Relaxed crystal structures

CaCO3 (P3221), relaxed in r2SCAN:
{"group": "P3_221", "cell": {"a": 4.806, "c": 8.866}, "sites": [["Ca", "3a", 0.2926, 0, "2/3"], ["C", "3b", 0.3997, 0, "1/6"], ["O", "3b", 0.1343, 0, "1/6"], ["O", "6c", 0.2434, 0.6614, 0.8821]]}

BaCa(CO3)2 (C2), relaxed in r2SCAN:
{"group": "C2", "cell": {"a": 6.672, "b": 4.977, "c": 9.115, "beta": 109.71}, "sites": [["Ca", "2a", 0, 0, 0], ["Ba", "2b", 0, -0.0558, 0.5], ["C", "4c", -0.0273, 0.5066, 0.2302], ["O", "4c", -0.0336, 0.7631, 0.212], ["O", "4c", 0.0797, 0.4095, 0.3657], ["O", "4c", 0.8686, 0.3526, 0.1175]]}
